Relaxed surfaces of BaLa5Hf12N18 (C2/m)

Miller indices refer to the conventional cell with roughly a = 17.1 Å, b = 3.3 Å, c = 17.4 Å, beta = 90.0°. A slab's termination, or an adsorbate's site, needn't be the most stable one. Unless it was free, the lattice is the bulk crystal's, which may come from another functional.

A (001) slab with Ba3Hf12La3N18 beyond the crystal's formula (Ba6Hf48La18N72), relaxed in r2SCAN:
144
Lattice="6.5685 0 0 -1.6421 8.5386 0 0 0 50.5649" pbc="T T F"
Ba 1.569 0.457 7.747
Ba 2.917 5.858 7.876
La 4.984 2.761 8.254
N -0.03 1.902 9.807
N 3.34 1.909 9.821
N 4.884 4.663 9.792
N 3.272 7.529 9.928
N -0.004 7.633 9.94
N 1.668 4.786 9.961
Hf 4.947 6.614 10.835
Hf 4.933 0.861 10.917
Hf 0.05 3.83 10.905
Hf 3.253 3.796 10.934
Hf 1.6 6.671 10.912
Hf 1.64 0.985 10.987
N 0 0.008 12.28
N 3.29 0.008 12.291
N 1.642 2.84 12.289
N 4.931 2.838 12.299
N -0.021 5.693 12.281
N 3.306 5.68 12.306
Hf -0.01 1.904 13.646
Hf 1.641 4.735 13.642
Hf 4.923 4.738 13.641
Hf -0.006 7.589 13.633
Hf 3.288 7.58 13.633
Hf 3.288 1.901 13.652
N 1.64 0.942 14.725
N 4.926 0.943 14.727
N -0.001 3.796 14.73
N 3.288 3.799 14.737
N 1.643 6.644 14.731
N 4.927 6.639 14.724
La 1.644 2.841 16.601
La 4.927 2.843 16.595
La 0.003 5.691 16.592
La 3.285 5.69 16.59
La -1.64 8.537 16.6
La 1.644 8.536 16.599
N 0.001 1.895 18.471
N 3.285 1.895 18.468
N 1.643 4.741 18.466
N 4.927 4.74 18.467
N 0.001 7.582 18.468
N 3.285 7.581 18.467
Hf 1.643 0.942 19.533
Hf 4.926 0.943 19.534
Hf 0 3.796 19.543
Hf 3.285 3.794 19.543
Hf 1.643 6.634 19.54
Hf 4.926 6.636 19.539
N 1.643 2.854 20.899
N 4.927 2.854 20.899
N 0.001 5.681 20.912
N 3.285 5.682 20.912
N 1.643 8.531 20.899
N 4.927 8.53 20.9
Hf 0.001 1.899 22.26
Hf 3.285 1.899 22.26
Hf 1.643 4.734 22.295
Hf 4.927 4.734 22.293
Hf 0 7.582 22.26
Hf 3.285 7.581 22.261
N 1.643 0.968 23.275
N 4.927 0.968 23.275
N 1.643 6.618 23.326
N 4.927 6.618 23.327
N 0.001 3.784 23.375
N 3.284 3.785 23.375
La 1.642 2.856 25.278
La 4.927 2.856 25.279
La -0.001 5.677 25.286
La 3.284 5.678 25.287
Ba -1.642 8.536 25.282
Ba 1.642 8.536 25.282
N -0.001 1.915 27.238
N 3.284 1.915 27.239
N 1.642 4.749 27.19
N 4.926 4.749 27.19
N -0.001 7.565 27.29
N 3.284 7.565 27.29
Hf 1.641 0.953 28.304
Hf 4.926 0.952 28.305
Hf 0 3.8 28.272
Hf 3.283 3.8 28.27
Hf 1.641 6.635 28.305
Hf 4.926 6.634 28.305
N -0.001 0.004 29.665
N 3.284 0.003 29.665
N 1.641 2.851 29.653
N 4.926 2.852 29.653
N 0 5.679 29.665
N 3.283 5.679 29.666
Hf 0 1.898 31.026
Hf 3.283 1.9 31.025
Hf 1.642 4.74 31.022
Hf 4.926 4.738 31.022
Hf 0 7.591 31.031
Hf 3.283 7.592 31.032
N 1.641 0.952 32.098
N 4.925 0.951 32.097
N -0.001 3.793 32.098
N 3.284 3.792 32.099
N 1.641 6.639 32.097
N 4.925 6.638 32.094
La 1.642 2.844 33.975
La 4.924 2.842 33.973
La 0 5.691 33.97
La 3.282 5.692 33.964
La 1.641 8.536 33.966
La 4.924 8.535 33.965
N 0 1.894 35.841
N 3.283 1.89 35.834
N 1.639 4.735 35.827
N 4.928 4.738 35.835
N 0 7.591 35.838
N 3.286 7.591 35.84
Hf 4.933 0.945 36.932
Hf 1.638 0.953 36.932
Hf 0.003 3.796 36.924
Hf 3.285 3.799 36.923
Hf 1.638 6.633 36.913
Hf 4.936 6.63 36.919
N 4.947 2.84 38.284
N 1.62 2.854 38.259
N -0.005 5.695 38.266
N 3.284 5.694 38.276
N 1.636 8.526 38.274
N 4.927 8.525 38.285
Hf 1.673 4.738 39.631
Hf 3.286 7.548 39.578
Hf -0.007 7.672 39.648
Hf -0.021 1.92 39.729
Hf 3.326 1.862 39.653
Hf 4.877 4.704 39.66
N 4.93 0.901 40.625
N 1.655 1.004 40.637
N 3.259 3.748 40.604
N 1.587 6.625 40.744
N 0.042 3.871 40.773
N 4.956 6.631 40.758
La -0.058 5.773 42.311
Ba 2.009 2.675 42.689
Ba 3.357 8.076 42.818

A (001) slab with BaHf12La3N18 beyond the crystal's formula (Ba4Hf48La18N72), relaxed in r2SCAN:
142
Lattice="6.5685 0 0 -1.6421 8.5386 0 0 0 50.554" pbc="T T F"
Ba 6.052 0.281 7.914
La 0.03 5.542 8.28
N -0.048 7.481 9.766
N -0.02 1.84 9.941
N 1.551 4.796 9.858
N 5.028 4.791 9.852
N 3.287 1.896 9.966
N 3.308 7.638 9.965
Hf 3.283 3.81 10.724
Hf 1.668 0.935 10.808
Hf 4.875 0.981 10.945
Hf 1.684 6.681 10.915
Hf 4.894 6.656 10.945
Hf 0.005 3.699 10.953
N 1.647 2.854 12.25
N 4.92 2.873 12.267
N 0.001 5.697 12.312
N 3.278 5.677 12.25
N -1.626 8.52 12.311
N 1.614 8.523 12.279
Hf 3.267 1.913 13.611
Hf 1.637 4.746 13.617
Hf 4.922 4.742 13.626
Hf -0.005 7.582 13.641
Hf 0.004 1.879 13.651
Hf 3.281 7.591 13.664
N 1.641 0.957 14.714
N 4.922 0.954 14.715
N -0.002 3.79 14.706
N 3.279 3.79 14.705
N 1.644 6.632 14.716
N 4.92 6.635 14.723
La 1.639 2.846 16.584
La 4.925 2.845 16.582
La -0.003 5.688 16.586
La 3.283 5.688 16.586
La 1.641 8.537 16.581
La 4.924 8.535 16.584
N -0.002 1.895 18.458
N 3.282 1.897 18.457
N 1.64 4.742 18.462
N 4.924 4.74 18.461
N -0.002 7.584 18.462
N 3.281 7.584 18.461
Hf 1.639 0.944 19.53
Hf 4.925 0.943 19.53
Hf -0.003 3.795 19.535
Hf 3.282 3.794 19.536
Hf 1.64 6.635 19.535
Hf 4.924 6.635 19.536
N 1.641 2.853 20.891
N 4.924 2.854 20.891
N -0.001 5.684 20.904
N 3.282 5.685 20.904
N 1.64 8.531 20.893
N 4.924 8.53 20.893
Hf -0.002 1.9 22.255
Hf 3.283 1.9 22.256
Hf 1.64 4.735 22.287
Hf 4.925 4.735 22.287
Hf -0.002 7.582 22.253
Hf 3.282 7.583 22.254
N 1.641 0.969 23.27
N 4.925 0.97 23.27
N 1.641 6.618 23.322
N 4.925 6.618 23.322
N -0.001 3.786 23.372
N 3.283 3.786 23.372
La 1.642 2.856 25.272
La 4.926 2.855 25.271
La 0 5.678 25.283
La 3.284 5.678 25.282
Ba -1.642 8.536 25.277
Ba 1.642 8.536 25.277
N 0.002 1.916 27.232
N 3.286 1.916 27.232
N 1.643 4.748 27.182
N 4.928 4.748 27.182
N 0.002 7.564 27.284
N 3.286 7.564 27.284
Hf 1.644 0.951 28.301
Hf 4.928 0.951 28.301
Hf 0.001 3.799 28.267
Hf 3.286 3.798 28.267
Hf 1.644 6.633 28.298
Hf 4.928 6.634 28.299
N 1.644 2.848 29.65
N 4.928 2.849 29.65
N 0.002 0.003 29.661
N 3.286 0.003 29.661
N 0.002 5.68 29.663
N 3.286 5.681 29.663
Hf 0.003 1.899 31.018
Hf 3.286 1.899 31.019
Hf 1.644 4.739 31.018
Hf 4.929 4.739 31.019
Hf 0.002 7.59 31.024
Hf 3.287 7.589 31.024
N 1.645 0.95 32.093
N 4.928 0.949 32.092
N 0.002 3.793 32.093
N 3.286 3.792 32.092
N 1.645 6.637 32.097
N 4.929 6.638 32.096
La 1.644 2.845 33.968
La 4.929 2.846 33.968
La 0.001 5.689 33.972
La 3.287 5.687 33.97
La -1.64 8.537 33.97
La 1.644 8.535 33.973
N 0.007 1.898 35.831
N 3.282 1.902 35.838
N 1.647 4.744 35.849
N 4.928 4.743 35.848
N 0.004 7.579 35.839
N 3.285 7.577 35.841
Hf 1.645 0.942 36.89
Hf 4.931 0.952 36.913
Hf 0.004 3.792 36.928
Hf 3.289 3.787 36.937
Hf 1.66 6.621 36.943
Hf 4.922 6.655 36.903
N 6.552 0.014 38.243
N 4.925 2.836 38.242
N 3.312 0.011 38.275
N 1.648 2.856 38.304
N 0.006 5.661 38.287
N 3.279 5.68 38.304
Hf 0.032 1.878 39.609
Hf 3.242 1.853 39.639
Hf 4.921 4.834 39.601
Hf 0.052 7.553 39.609
Hf 3.258 7.599 39.746
Hf 1.643 4.724 39.83
N 1.619 0.896 40.589
N 1.64 6.637 40.588
N 4.946 6.693 40.613
N -0.101 3.743 40.702
N 3.376 3.737 40.696
N 4.975 1.052 40.788
La 4.897 2.992 42.274
Ba -1.126 8.253 42.641

A (001) slab with BaHf12LaN18 beyond the crystal's formula (Ba4Hf48La16N72), relaxed in r2SCAN:
140
Lattice="6.5685 0 0 -1.6421 8.5386 0 0 0 50.554" pbc="T T F"
Ba 4.923 8.53 8.051
N -0.001 1.804 9.91
N 1.633 4.755 9.949
N -0.063 7.626 9.909
N 3.346 7.625 9.911
N 3.284 1.873 9.996
N 4.934 4.746 9.974
Hf 0.004 3.772 10.721
Hf 3.278 3.795 10.742
Hf 1.64 6.647 10.706
Hf 1.675 0.966 10.886
Hf 4.892 0.967 10.888
Hf 4.928 6.581 10.879
N 1.629 2.835 12.3
N 4.939 2.826 12.31
N 0.003 5.703 12.284
N 3.281 5.707 12.285
N 1.641 8.53 12.301
N -1.642 8.535 12.356
Hf -0.001 1.894 13.626
Hf 3.285 1.906 13.64
Hf 1.637 4.747 13.577
Hf 4.931 4.725 13.609
Hf -0.001 7.586 13.627
Hf 3.285 7.584 13.626
N 1.648 0.947 14.709
N 4.92 0.946 14.711
N 0.001 3.804 14.692
N 3.283 3.799 14.687
N 1.642 6.627 14.697
N 4.926 6.626 14.702
La 1.642 2.846 16.583
La 4.926 2.844 16.589
La 0 5.688 16.581
La 3.284 5.689 16.579
La 1.642 8.534 16.59
La 4.926 8.533 16.59
N 0 1.896 18.468
N 3.284 1.895 18.469
N 1.642 4.741 18.468
N 4.926 4.741 18.47
N -0.001 7.582 18.473
N 3.284 7.581 18.473
Hf 1.642 0.943 19.53
Hf 4.926 0.943 19.531
Hf 0 3.794 19.539
Hf 3.284 3.794 19.538
Hf 1.642 6.633 19.536
Hf 4.926 6.633 19.536
N 1.642 2.853 20.894
N 4.926 2.853 20.894
N 0 5.683 20.907
N 3.284 5.683 20.907
N 1.642 8.53 20.895
N 4.926 8.531 20.895
Hf 0 1.9 22.257
Hf 3.284 1.9 22.257
Hf 1.642 4.734 22.291
Hf 4.926 4.734 22.29
Hf 0 7.581 22.257
Hf 3.284 7.581 22.257
N 1.642 0.969 23.274
N 4.926 0.969 23.274
N 1.642 6.618 23.326
N 4.926 6.618 23.326
N 0 3.784 23.376
N 3.284 3.784 23.376
La 1.642 2.857 25.273
La 4.927 2.856 25.273
La 0 5.677 25.281
La 3.284 5.677 25.281
Ba -1.642 8.536 25.277
Ba 1.642 8.536 25.277
N 0 1.915 27.228
N 3.284 1.915 27.228
N 1.642 4.749 27.178
N 4.927 4.749 27.178
N 0 7.565 27.28
N 3.284 7.565 27.28
Hf 1.642 0.952 28.297
Hf 4.927 0.952 28.297
Hf 0 3.8 28.264
Hf 3.284 3.8 28.263
Hf 1.642 6.634 28.297
Hf 4.927 6.634 28.297
N 1.643 2.851 29.647
N 4.926 2.851 29.647
N 0 0.003 29.659
N 3.284 0.003 29.659
N 0 5.681 29.66
N 3.285 5.68 29.66
Hf 0 1.901 31.018
Hf 3.285 1.9 31.018
Hf 1.643 4.74 31.016
Hf 4.926 4.74 31.015
Hf 0 7.591 31.023
Hf 3.284 7.591 31.024
N 1.643 0.952 32.081
N 4.927 0.952 32.081
N 0 3.792 32.084
N 3.285 3.792 32.086
N 1.643 6.638 32.085
N 4.926 6.638 32.086
La 0 0 33.964
La 3.284 -0.001 33.964
La 1.642 2.845 33.975
La 4.927 2.845 33.973
La 0 5.689 33.965
La 3.284 5.688 33.971
N 0.006 7.588 35.843
N 3.278 7.587 35.845
N 0 1.908 35.852
N 3.284 1.906 35.857
N 1.644 4.734 35.867
N 4.925 4.73 35.862
Hf 1.641 0.95 36.928
Hf 4.927 0.948 36.927
Hf -0.005 3.808 36.945
Hf 1.641 6.628 36.914
Hf 4.927 6.639 36.928
Hf 3.289 3.786 36.977
N -0.012 5.707 38.244
N 4.926 8.537 38.198
N 3.285 0.004 38.253
N 1.646 2.827 38.269
N 4.923 2.831 38.27
N 3.298 5.699 38.254
Hf -0.002 1.952 39.675
Hf 0.034 7.566 39.666
Hf 3.251 7.567 39.668
Hf 3.286 1.887 39.848
Hf 1.648 4.738 39.812
Hf 4.922 4.761 39.833
N 1.58 0.909 40.643
N 4.989 0.908 40.645
N -0.008 3.788 40.58
N 3.294 3.778 40.605
N 1.643 6.66 40.558
N 4.927 6.73 40.644
Ba 0.004 0.003 42.503
